Relaxed point defects in CuMg2GaSe4 (I-42m)

Each is one defect in a periodic cell, named by the atoms that it adds and removes. Nearby atoms may have rearranged, and its site needn't be the most stable one. Unless it was free, the lattice is the bulk crystal's, which may come from another functional.

One Se vacancy (Cu6Ga6Mg12Se23, charge +2), relaxed in r2SCAN:
47
Lattice="2.8905 -8.6716 -5.7495 2.8905 8.6716 -5.7495 8.6716 -2.8905 5.7495" pbc="T T T"
Mg 5.819 -2.932 -8.667
Se 7.246 -4.371 -7.161
Se 4.28 -1.497 -7.175
Se 10.063 -1.446 -7.099
Se 4.35 4.282 -7.102
Ga 5.812 -5.758 -5.81
Cu 8.66 -2.977 -5.792
Cu 2.88 -2.897 -5.672
Ga 5.346 -0.428 -5.393
Se 7.24 -1.453 -4.453
Se 12.965 -1.462 -4.473
Se 4.321 7.182 -4.495
Se 7.28 -7.092 -4.42
Se 4.493 -4.262 -4.424
Se 10.141 -4.327 -4.419
Se 4.294 1.437 -4.437
Se 10.129 1.393 -4.4
Se 7.182 4.333 -4.419
Mg 6.16 -8.975 -3.32
Mg 2.592 -5.38 -3.341
Mg 11.513 -2.833 -2.887
Mg 5.82 2.825 -2.878
Mg 8.754 -5.741 -2.835
Mg 5.855 -2.862 -2.779
Mg 2.851 0.022 -2.807
Mg 8.637 0.024 -2.848
Mg 11.533 2.892 -2.848
Mg 8.667 5.733 -2.846
Se 10.124 -7.236 -1.302
Se 7.323 -4.29 -1.319
Se 4.344 -1.428 -1.322
Se 10.075 -1.444 -1.342
Se 7.225 1.433 -1.304
Se 1.441 1.49 -1.309
Se 10.094 4.305 -1.324
Ga 8.64 -8.679 -0.065
Ga 2.901 -2.916 -0.079
Cu 11.482 0.008 -0.036
Ga 8.665 2.881 0.012
Ga 8.698 -2.855 0.061
Cu 5.778 0.001 0.069
Cu 6.164 -5.411 0.4
Se 10.097 1.449 1.34
Se 10.115 -4.321 1.392
Se 7.22 -1.468 1.39
Mg 8.665 0.01 2.879
Cu 8.662 -2.889 5.687

One Se vacancy (Cu6Ga6Mg12Se23), relaxed in r2SCAN:
47
Lattice="2.8905 -8.6716 -5.7495 2.8905 8.6716 -5.7495 8.6716 -2.8905 5.7495" pbc="T T T"
Mg 5.72 -2.951 -8.604
Mg 8.463 -0.003 -8.449
Mg 5.807 2.678 -8.449
Se 7.184 -4.405 -7.064
Se 4.33 -1.487 -7.075
Se 10.09 -1.409 -7.056
Se 4.404 4.332 -7.083
Ga 6.01 0.229 -6.259
Ga 5.753 -5.834 -5.712
Cu 2.916 -2.943 -5.68
Cu 8.624 -2.887 -5.727
Ga 11.577 -0.009 -5.718
Cu 2.919 2.882 -5.741
Cu 2.9 8.655 -5.738
Se 7.168 -1.33 -4.561
Se 4.455 1.414 -4.566
Se 10.083 -4.393 -4.43
Se 12.986 -1.482 -4.364
Se 10.121 1.446 -4.397
Se 7.206 4.358 -4.395
Se 4.322 7.178 -4.366
Se 7.097 -7.285 -4.28
Se 4.306 -4.475 -4.298
Mg 5.765 -2.799 -3.006
Mg 2.966 0.051 -2.988
Mg 8.665 -5.829 -2.871
Mg 11.531 -2.99 -2.861
Mg 8.599 -0.031 -2.915
Mg 5.731 2.846 -2.907
Mg 8.659 5.804 -2.849
Se 7.273 -4.219 -1.434
Se 4.332 -1.42 -1.367
Se 10.117 -1.428 -1.382
Se 1.475 1.405 -1.359
Se 10.111 -7.255 -1.308
Se 7.189 1.43 -1.34
Se 10.093 4.308 -1.33
Ga 2.917 -2.848 -0.014
Ga 8.702 -2.839 -0.018
Ga 8.642 2.857 -0.01
Cu 5.722 0.022 0.051
Cu 6.157 -5.385 0.296
Se 10.099 -4.31 1.33
Se 7.227 -1.457 1.345
Se 10.082 1.417 1.316
Mg 8.703 -5.779 2.891
Mg 8.675 -0.022 2.892

One Se vacancy (Cu6Ga6Mg12Se23, charge -2), loosely relaxed in r2SCAN:
47
Lattice="2.8905 -8.6716 -5.7495 2.8905 8.6716 -5.7495 8.6716 -2.8905 5.7495" pbc="T T T"
Cu 5.797 -0.025 -11.326
Mg 5.737 -2.843 -8.616
Mg 6.323 2.629 -7.993
Se 7.181 -4.353 -7.1
Se 4.141 -1.627 -7.091
Se 10.124 -1.43 -7.094
Se 4.467 4.339 -7.066
Ga 5.7 0.269 -6.258
Cu 2.927 2.942 -5.753
Ga 5.77 -5.784 -5.705
Cu 8.597 -2.824 -5.743
Ga 11.61 -0.104 -5.667
Ga 5.789 5.843 -5.658
Se 7.097 -1.311 -4.564
Se 10.093 -4.329 -4.455
Se 10.083 1.434 -4.514
Se 7.267 4.237 -4.524
Se 7.229 -7.243 -4.41
Se 4.268 1.434 -4.394
Se 4.297 -4.468 -4.293
Se 13.105 -1.389 -4.219
Se 4.461 7.318 -4.202
Mg 5.8 -2.838 -2.994
Mg 8.62 -0.038 -2.992
Mg 8.664 -5.776 -2.883
Mg 11.583 -2.941 -2.878
Mg 2.872 0.007 -2.867
Mg 11.564 2.793 -2.885
Mg 5.724 2.885 -2.936
Mg 8.647 5.738 -2.921
Mg 5.787 -8.13 -2.366
Se 7.258 -4.259 -1.389
Se 10.134 -1.397 -1.402
Se 7.239 1.467 -1.394
Se 10.056 -7.303 -1.339
Se 4.332 -1.454 -1.348
Se 1.428 1.433 -1.296
Se 10.142 4.323 -1.33
Cu 5.648 -6.081 -0.614
Ga 8.713 -2.857 -0.059
Cu 5.801 0.005 -0.028
Ga 8.651 2.902 -0.025
Cu 11.494 -5.946 0.089
Se 7.255 -1.46 1.341
Se 10.091 1.473 1.315
Se 10.069 -4.339 1.358
Mg 8.691 -0.001 2.889

One Se vacancy (Cu6Ga6Mg12Se23, charge -4), loosely relaxed in r2SCAN:
47
Lattice="2.8905 -8.6716 -5.7495 2.8905 8.6716 -5.7495 8.6716 -2.8905 5.7495" pbc="T T T"
Se 7.206 -1.171 -9.97
Mg 5.771 -2.701 -8.54
Mg 6.254 2.681 -8.309
Se 10.074 -1.447 -7.278
Se 4.397 4.322 -7.24
Se 7.236 -4.299 -7.116
Se 4.373 -1.378 -6.926
Cu 7.859 2.035 -6.285
Ga 5.794 -5.745 -5.765
Cu 8.728 -2.823 -5.784
Cu 2.995 3.02 -5.757
Cu 14.434 -2.884 -5.743
Ga 6.098 0.371 -5.739
Ga 11.509 -0.088 -5.574
Ga 5.722 5.74 -5.519
Se 9.763 1.538 -4.594
Se 7.342 3.959 -4.591
Se 7.248 -7.188 -4.454
Se 4.334 -4.367 -4.418
Se 10.201 -4.257 -4.399
Se 7.267 -1.549 -4.306
Se 4.19 1.501 -4.268
Se 13.263 -1.456 -4.21
Mg 11.44 2.751 -3.012
Mg 8.568 5.655 -3.034
Mg 8.702 -5.734 -2.901
Mg 8.662 -0.012 -2.899
Mg 5.773 2.873 -2.89
Mg 5.801 -2.949 -2.843
Mg 11.724 -2.873 -2.794
Mg 2.863 -0.052 -2.838
Mg 5.637 -8.197 -2.585
Se 10.077 -7.253 -1.39
Se 1.43 1.477 -1.357
Se 10.129 4.338 -1.393
Se 7.268 -4.367 -1.314
Se 4.32 -1.495 -1.344
Se 10.191 -1.371 -1.35
Se 7.265 1.476 -1.289
Cu 11.529 -5.812 -0.072
Ga 8.72 -2.886 -0.097
Cu 5.769 -0.04 -0.037
Ga 8.71 2.949 0.015
Se 7.253 -1.487 1.327
Se 10.062 -4.361 1.351
Se 10.163 1.546 1.367
Mg 8.667 0.041 2.846

One Se vacancy (Cu6Ga6Mg12Se23, charge -3, atomic moments summing to 0.6 μB), loosely relaxed in r2SCAN:
47
Lattice="2.8905 -8.6716 -5.7495 2.8905 8.6716 -5.7495 8.6716 -2.8905 5.7495" pbc="T T T"
Cu 5.793 0.001 -11.345
Se 7.305 -1.233 -9.895
Mg 5.741 -2.774 -8.587
Mg 6.307 2.587 -8.083
Se 7.191 -4.331 -7.109
Se 10.108 -1.431 -7.15
Se 4.455 4.303 -7.139
Se 4.155 -1.586 -7.044
Ga 5.751 0.335 -6.177
Cu 8.627 -2.818 -5.761
Cu 2.939 2.96 -5.785
Ga 5.772 -5.776 -5.727
Ga 11.569 -0.102 -5.631
Ga 5.761 5.809 -5.599
Se 7.132 -1.335 -4.53
Se 9.999 1.485 -4.531
Se 7.33 4.14 -4.529
Se 7.239 -7.23 -4.441
Se 10.117 -4.302 -4.439
Se 4.303 -4.45 -4.326
Se 4.222 1.474 -4.336
Se 13.159 -1.396 -4.201
Mg 5.798 -2.843 -2.989
Mg 8.621 -0.017 -2.976
Mg 8.665 -5.774 -2.899
Mg 11.625 -2.919 -2.856
Mg 2.867 -0.013 -2.856
Mg 11.536 2.778 -2.897
Mg 5.746 2.889 -2.926
Mg 8.632 5.709 -2.938
Mg 5.717 -8.154 -2.447
Se 10.038 -7.303 -1.359
Se 7.237 -4.295 -1.396
Se 4.335 -1.471 -1.368
Se 10.133 -1.391 -1.399
Se 7.247 1.475 -1.36
Se 1.418 1.447 -1.319
Se 10.152 4.337 -1.321
Cu 5.579 -6.141 -0.639
Ga 8.697 -2.877 -0.075
Cu 5.784 -0.015 -0.049
Ga 8.668 2.918 -0.005
Cu 11.477 -5.946 0.056
Se 7.246 -1.467 1.333
Se 10.118 1.499 1.33
Se 10.057 -4.35 1.356
Mg 8.68 0.016 2.871

One Se vacancy (Cu6Ga6Mg12Se23, charge -1, atomic moments summing to 0.4 μB), relaxed in r2SCAN:
47
Lattice="2.8905 -8.6716 -5.7495 2.8905 8.6716 -5.7495 8.6716 -2.8905 5.7495" pbc="T T T"
Cu 5.771 -0.018 -11.448
Mg 5.714 -2.908 -8.613
Mg 8.341 0.244 -8.498
Mg 6.054 2.508 -8.458
Se 7.181 -4.37 -7.084
Se 4.296 -1.499 -7.077
Se 9.998 -1.338 -7.129
Se 4.479 4.226 -7.145
Ga 5.979 0.252 -6.139
Cu 8.635 -2.871 -5.76
Cu 2.934 2.898 -5.763
Ga 5.772 5.767 -5.763
Ga 5.762 -5.797 -5.718
Cu 2.889 -2.941 -5.703
Ga 11.538 -0.041 -5.74
Se 10.093 -4.368 -4.45
Se 7.177 -1.407 -4.478
Se 7.162 -7.273 -4.374
Se 12.981 -1.456 -4.363
Se 4.341 1.422 -4.441
Se 10.109 1.415 -4.377
Se 7.205 4.327 -4.387
Se 4.345 7.183 -4.376
Se 4.295 -4.436 -4.343
Mg 5.757 -2.846 -2.973
Mg 8.667 -5.828 -2.905
Mg 11.554 -2.979 -2.866
Mg 8.599 -0.069 -2.896
Mg 2.91 0.03 -2.91
Mg 5.706 2.844 -2.888
Mg 11.609 2.829 -2.838
Mg 8.611 5.823 -2.84
Se 7.276 -4.263 -1.41
Se 4.315 -1.465 -1.353
Se 10.123 -1.448 -1.361
Se 7.211 1.44 -1.354
Se 10.099 4.315 -1.355
Se 10.081 -7.262 -1.323
Se 1.439 1.431 -1.33
Ga 8.705 -2.863 -0.004
Cu 5.752 -0.002 0.008
Ga 8.653 2.875 -0.02
Cu 6.136 -5.44 0.293
Se 7.226 -1.468 1.349
Se 10.09 1.432 1.301
Se 10.087 -4.336 1.354
Mg 8.672 -0.005 2.884

One Se vacancy (Cu6Ga6Mg12Se23, charge +1, atomic moments summing to 0.6 μB), relaxed in r2SCAN:
47
Lattice="2.8905 -8.6716 -5.7495 2.8905 8.6716 -5.7495 8.6716 -2.8905 5.7495" pbc="T T T"
Mg 5.811 -2.953 -8.681
Se 4.357 -1.434 -7.306
Se 7.262 -4.374 -7.177
Se 10.086 -1.424 -7.116
Se 4.364 4.29 -7.122
Ga 5.838 -5.752 -5.815
Cu 8.66 -2.961 -5.798
Cu 3.049 -2.716 -5.643
Ga 4.94 -0.846 -5.028
Se 10.135 -4.33 -4.452
Se 7.282 -1.456 -4.496
Se 12.95 -1.449 -4.488
Se 4.291 1.474 -4.475
Se 4.324 7.165 -4.507
Se 7.3 -7.076 -4.397
Se 4.527 -4.279 -4.407
Se 10.144 1.401 -4.396
Se 7.189 4.339 -4.407
Mg 6.176 -8.992 -3.355
Mg 2.608 -5.394 -3.349
Mg 11.509 -2.849 -2.903
Mg 8.613 -0.016 -2.899
Mg 5.784 2.789 -2.92
Mg 11.544 2.903 -2.85
Mg 8.785 -5.716 -2.809
Mg 5.916 -2.795 -2.815
Mg 2.913 0.082 -2.841
Mg 8.68 5.743 -2.848
Se 10.08 -1.435 -1.367
Se 7.318 -4.272 -1.307
Se 4.356 -1.417 -1.308
Se 7.233 1.431 -1.339
Se 1.458 1.485 -1.299
Se 10.098 4.308 -1.325
Se 10.187 -7.167 -1.249
Ga 8.662 -8.641 -0.088
Ga 2.92 -2.916 -0.086
Cu 11.501 -0.001 -0.045
Ga 8.66 2.87 0.004
Ga 8.708 -2.823 0.051
Cu 5.787 0.021 0.074
Cu 6.169 -5.409 0.412
Se 10.098 1.434 1.308
Se 10.103 -4.277 1.404
Se 7.236 -1.44 1.406
Mg 8.685 0.043 2.908
Cu 8.661 -2.884 5.695

One Se vacancy (Cu6Ga6Mg12Se23, charge +2), relaxed in HSE06:
47
Lattice="2.8905 -8.6716 -5.7495 2.8905 8.6716 -5.7495 8.6716 -2.8905 5.7495" pbc="T T T"
Mg 5.821 -2.937 -8.666
Se 7.232 -4.383 -7.158
Se 4.3 -1.48 -7.189
Se 10.076 -1.435 -7.108
Se 4.358 4.294 -7.114
Ga 5.803 -5.766 -5.812
Cu 8.661 -2.975 -5.791
Cu 2.881 -2.892 -5.686
Ga 5.358 -0.419 -5.399
Se 12.948 -1.449 -4.466
Se 4.334 7.167 -4.486
Se 7.279 -7.078 -4.416
Se 4.503 -4.262 -4.421
Se 10.149 -4.341 -4.41
Se 7.229 -1.44 -4.431
Se 4.307 1.423 -4.417
Se 10.139 1.378 -4.387
Se 7.173 4.346 -4.409
Mg 6.159 -8.967 -3.316
Mg 2.597 -5.381 -3.34
Mg 11.507 -2.834 -2.885
Mg 5.821 2.832 -2.871
Mg 8.756 -5.745 -2.83
Mg 5.852 -2.865 -2.77
Mg 2.841 0.018 -2.804
Mg 8.639 0.03 -2.837
Mg 11.536 2.893 -2.85
Mg 8.67 5.737 -2.846
Se 10.121 -7.248 -1.314
Se 7.33 -4.287 -1.328
Se 10.068 -1.451 -1.346
Se 4.327 -1.439 -1.331
Se 7.229 1.446 -1.31
Se 1.442 1.498 -1.326
Se 10.089 4.298 -1.337
Ga 8.642 -8.671 -0.069
Ga 2.9 -2.921 -0.078
Cu 11.485 0.011 -0.034
Ga 8.668 2.884 0.006
Ga 8.699 -2.858 0.055
Cu 5.783 -0.004 0.063
Cu 6.151 -5.43 0.384
Se 10.107 -4.311 1.397
Se 7.233 -1.482 1.396
Se 10.086 1.462 1.35
Mg 8.662 0.009 2.877
Cu 8.661 -2.889 5.691

One Se vacancy (Cu6Ga6Mg12Se23, charge +1, atomic moments summing to 0.6 μB), relaxed in HSE06:
47
Lattice="2.8905 -8.6716 -5.7495 2.8905 8.6716 -5.7495 8.6716 -2.8905 5.7495" pbc="T T T"
Mg 5.808 -2.961 -8.676
Se 4.383 -1.407 -7.307
Se 7.246 -4.39 -7.166
Se 10.103 -1.411 -7.121
Se 4.378 4.308 -7.13
Ga 5.823 -5.763 -5.809
Cu 8.658 -2.957 -5.797
Cu 3.051 -2.709 -5.663
Ga 4.962 -0.821 -5.031
Se 7.275 -1.445 -4.476
Se 12.935 -1.439 -4.481
Se 4.303 1.468 -4.456
Se 4.335 7.15 -4.492
Se 7.298 -7.068 -4.395
Se 4.53 -4.276 -4.403
Se 10.138 -4.346 -4.443
Se 10.151 1.385 -4.385
Se 7.18 4.351 -4.397
Mg 6.171 -8.981 -3.343
Mg 2.617 -5.403 -3.337
Mg 11.5 -2.852 -2.899
Mg 8.615 -0.012 -2.886
Mg 5.786 2.796 -2.911
Mg 11.552 2.904 -2.859
Mg 8.685 5.749 -2.852
Mg 8.781 -5.722 -2.806
Mg 5.911 -2.796 -2.816
Mg 2.907 0.08 -2.844
Se 10.068 -1.445 -1.362
Se 10.179 -7.184 -1.27
Se 7.32 -4.267 -1.323
Se 4.342 -1.427 -1.33
Se 7.237 1.443 -1.34
Se 1.458 1.493 -1.317
Se 10.092 4.296 -1.342
Ga 8.667 -8.631 -0.09
Ga 2.926 -2.912 -0.085
Cu 11.507 0 -0.046
Ga 8.661 2.872 0
Ga 8.701 -2.835 0.05
Cu 5.791 0.012 0.064
Cu 6.159 -5.422 0.395
Se 10.087 1.442 1.315
Se 10.105 -4.267 1.406
Se 7.25 -1.452 1.409
Mg 8.681 0.038 2.903
Cu 8.662 -2.887 5.696

One Se vacancy (Cu6Ga6Mg12Se23), relaxed in HSE06:
47
Lattice="2.8905 -8.6716 -5.7495 2.8905 8.6716 -5.7495 8.6716 -2.8905 5.7495" pbc="T T T"
Mg 5.718 -2.946 -8.602
Mg 5.817 2.675 -8.451
Mg 8.462 0.01 -8.448
Se 7.171 -4.415 -7.072
Se 4.345 -1.47 -7.078
Se 10.091 -1.398 -7.064
Se 4.418 4.333 -7.098
Ga 6.015 0.236 -6.264
Ga 5.748 -5.833 -5.713
Cu 2.921 -2.936 -5.68
Cu 8.617 -2.889 -5.721
Ga 11.575 -0.004 -5.724
Cu 2.923 2.877 -5.737
Cu 2.895 8.656 -5.738
Se 7.152 -1.308 -4.562
Se 4.475 1.394 -4.564
Se 10.09 -4.407 -4.417
Se 12.973 -1.46 -4.354
Se 10.133 1.424 -4.379
Se 7.198 4.367 -4.389
Se 4.337 7.176 -4.353
Se 7.083 -7.274 -4.276
Se 4.316 -4.487 -4.285
Mg 5.767 -2.795 -3.009
Mg 2.972 0.054 -2.987
Mg 8.657 -5.834 -2.865
Mg 11.536 -2.99 -2.859
Mg 8.596 -0.036 -2.912
Mg 5.726 2.846 -2.909
Mg 8.658 5.806 -2.847
Se 7.276 -4.209 -1.445
Se 4.319 -1.435 -1.375
Se 10.111 -1.441 -1.389
Se 1.486 1.411 -1.366
Se 7.197 1.443 -1.351
Se 10.108 -7.263 -1.315
Se 10.083 4.298 -1.344
Ga 2.913 -2.852 -0.012
Ga 8.7 -2.839 -0.019
Cu 5.724 0.018 0.046
Ga 8.643 2.858 -0.013
Cu 6.152 -5.402 0.288
Se 10.095 -4.289 1.339
Se 10.071 1.426 1.325
Se 7.241 -1.467 1.356
Mg 8.708 -5.776 2.89
Mg 8.677 -0.025 2.897

One Se vacancy (Cu6Ga6Mg12Se23, charge -1, atomic moments summing to 0.4 μB), relaxed in HSE06:
47
Lattice="2.8905 -8.6716 -5.7495 2.8905 8.6716 -5.7495 8.6716 -2.8905 5.7495" pbc="T T T"
Cu 5.766 -0.019 -11.446
Mg 5.714 -2.9 -8.614
Mg 8.34 0.259 -8.509
Mg 6.071 2.5 -8.463
Se 4.499 4.226 -7.159
Se 7.171 -4.367 -7.091
Se 4.312 -1.479 -7.083
Se 10.002 -1.319 -7.146
Ga 5.985 0.266 -6.135
Cu 8.633 -2.86 -5.754
Ga 11.533 -0.039 -5.752
Cu 2.94 2.895 -5.758
Ga 5.771 5.761 -5.767
Ga 5.763 -5.794 -5.723
Cu 2.896 -2.937 -5.713
Se 7.161 -1.387 -4.47
Se 7.152 -7.255 -4.371
Se 10.101 -4.378 -4.442
Se 12.967 -1.43 -4.358
Se 4.351 1.405 -4.431
Se 10.122 1.395 -4.367
Se 7.187 4.338 -4.373
Se 4.363 7.171 -4.37
Se 4.306 -4.448 -4.339
Mg 5.757 -2.847 -2.974
Mg 8.664 -5.828 -2.903
Mg 11.559 -2.976 -2.868
Mg 8.604 -0.078 -2.892
Mg 2.909 0.033 -2.9
Mg 5.697 2.843 -2.883
Mg 11.616 2.822 -2.834
Mg 8.609 5.825 -2.835
Se 7.277 -4.259 -1.418
Se 4.305 -1.479 -1.359
Se 10.115 -1.469 -1.357
Se 7.222 1.448 -1.367
Se 10.09 4.301 -1.368
Se 10.073 -7.274 -1.335
Se 1.444 1.441 -1.334
Ga 8.698 -2.875 0.002
Cu 5.755 -0.002 0.007
Ga 8.651 2.874 -0.022
Cu 6.123 -5.453 0.291
Se 10.079 1.443 1.309
Se 10.084 -4.325 1.368
Se 7.238 -1.48 1.36
Mg 8.675 -0.007 2.886

One Se vacancy (Cu6Ga6Mg12Se23, charge -2), relaxed in HSE06:
47
Lattice="2.8905 -8.6716 -5.7495 2.8905 8.6716 -5.7495 8.6716 -2.8905 5.7495" pbc="T T T"
Cu 5.794 -0.021 -11.323
Mg 5.745 -2.842 -8.622
Mg 6.34 2.604 -8.009
Se 7.172 -4.353 -7.101
Se 4.147 -1.625 -7.105
Se 10.12 -1.406 -7.118
Se 4.499 4.328 -7.097
Ga 5.679 0.281 -6.259
Cu 2.937 2.945 -5.752
Ga 5.771 -5.78 -5.704
Cu 8.6 -2.817 -5.739
Ga 11.607 -0.125 -5.667
Ga 5.762 5.841 -5.654
Se 7.082 -1.29 -4.563
Se 10.115 1.41 -4.501
Se 7.245 4.272 -4.517
Se 7.224 -7.233 -4.417
Se 10.101 -4.348 -4.445
Se 4.268 1.427 -4.369
Se 4.307 -4.48 -4.284
Se 13.104 -1.364 -4.203
Se 4.48 7.323 -4.185
Mg 5.797 -2.832 -3.002
Mg 8.625 -0.046 -2.994
Mg 8.654 -5.782 -2.88
Mg 11.587 -2.938 -2.883
Mg 11.575 2.793 -2.88
Mg 5.721 2.897 -2.935
Mg 8.643 5.741 -2.913
Mg 2.872 0.009 -2.848
Mg 5.782 -8.122 -2.395
Se 7.266 -4.238 -1.404
Se 10.126 -1.416 -1.393
Se 7.248 1.475 -1.412
Se 10.036 -7.318 -1.335
Se 4.316 -1.483 -1.344
Se 1.432 1.448 -1.296
Se 10.14 4.316 -1.343
Cu 5.661 -6.095 -0.617
Ga 8.711 -2.865 -0.046
Cu 5.802 0 -0.036
Ga 8.651 2.904 -0.033
Cu 11.496 -5.948 0.089
Se 10.075 1.483 1.32
Se 10.071 -4.323 1.373
Se 7.266 -1.473 1.35
Mg 8.688 0.001 2.896

One Se vacancy (Cu6Ga6Mg12Se23, charge -4), relaxed in HSE06:
47
Lattice="2.8905 -8.6716 -5.7495 2.8905 8.6716 -5.7495 8.6716 -2.8905 5.7495" pbc="T T T"
Se 7.227 -1.191 -9.966
Mg 5.768 -2.69 -8.539
Mg 6.269 2.664 -8.328
Se 10.079 -1.417 -7.303
Se 4.429 4.327 -7.261
Se 7.22 -4.308 -7.125
Se 4.376 -1.373 -6.915
Cu 7.858 2.039 -6.286
Ga 5.794 -5.745 -5.758
Cu 8.73 -2.813 -5.797
Cu 3.001 3.018 -5.773
Cu 14.436 -2.89 -5.738
Ga 6.084 0.363 -5.733
Ga 11.492 -0.092 -5.565
Ga 5.715 5.729 -5.514
Se 9.774 1.553 -4.587
Se 7.348 3.981 -4.594
Se 7.245 -7.173 -4.446
Se 4.345 -4.368 -4.414
Se 10.212 -4.268 -4.398
Se 7.257 -1.544 -4.299
Se 4.189 1.494 -4.258
Se 13.255 -1.439 -4.21
Mg 11.443 2.744 -3.008
Mg 8.559 5.656 -3.031
Mg 8.702 -5.73 -2.894
Mg 8.668 -0.005 -2.908
Mg 5.782 2.881 -2.9
Mg 5.808 -2.956 -2.832
Mg 11.737 -2.878 -2.797
Mg 2.865 -0.051 -2.825
Mg 5.621 -8.184 -2.603
Se 10.053 -7.27 -1.391
Se 10.178 -1.395 -1.35
Se 1.434 1.492 -1.359
Se 10.122 4.331 -1.408
Se 7.28 -4.364 -1.296
Se 4.305 -1.521 -1.341
Se 7.273 1.483 -1.295
Cu 11.52 -5.814 -0.073
Ga 8.717 -2.889 -0.09
Cu 5.767 -0.046 -0.036
Ga 8.714 2.948 0.01
Se 7.269 -1.504 1.337
Se 10.05 -4.343 1.362
Se 10.16 1.554 1.369
Mg 8.667 0.05 2.848

One Se vacancy (Cu6Ga6Mg12Se23, charge -3, atomic moments summing to 0.5 μB), relaxed in HSE06:
47
Lattice="2.8905 -8.6716 -5.7495 2.8905 8.6716 -5.7495 8.6716 -2.8905 5.7495" pbc="T T T"
Cu 5.785 0.002 -11.335
Se 7.325 -1.236 -9.886
Mg 5.745 -2.761 -8.589
Mg 6.317 2.563 -8.098
Se 10.116 -1.407 -7.161
Se 4.483 4.292 -7.162
Se 7.179 -4.333 -7.118
Se 4.155 -1.583 -7.045
Ga 5.727 0.351 -6.178
Cu 8.628 -2.811 -5.764
Cu 2.943 2.963 -5.787
Ga 5.774 -5.771 -5.728
Ga 11.566 -0.109 -5.641
Ga 5.747 5.799 -5.597
Se 7.121 -1.314 -4.531
Se 10.03 1.461 -4.526
Se 7.321 4.159 -4.523
Se 7.235 -7.219 -4.444
Se 10.124 -4.321 -4.433
Se 4.314 -4.462 -4.319
Se 4.218 1.473 -4.312
Se 13.136 -1.365 -4.203
Mg 5.8 -2.837 -2.997
Mg 8.626 -0.02 -2.978
Mg 8.656 -5.776 -2.894
Mg 11.631 -2.921 -2.862
Mg 11.545 2.766 -2.894
Mg 5.75 2.898 -2.925
Mg 8.626 5.705 -2.93
Mg 2.868 -0.012 -2.838
Mg 5.711 -8.146 -2.468
Se 10.023 -7.317 -1.359
Se 7.248 -4.27 -1.402
Se 4.325 -1.496 -1.369
Se 10.124 -1.414 -1.396
Se 7.26 1.482 -1.369
Se 1.42 1.457 -1.315
Se 10.157 4.328 -1.34
Cu 5.582 -6.153 -0.635
Ga 8.697 -2.878 -0.064
Cu 5.787 -0.022 -0.053
Ga 8.673 2.925 -0.017
Cu 11.473 -5.947 0.062
Se 7.258 -1.484 1.347
Se 10.104 1.513 1.337
Se 10.047 -4.332 1.373
Mg 8.682 0.015 2.876
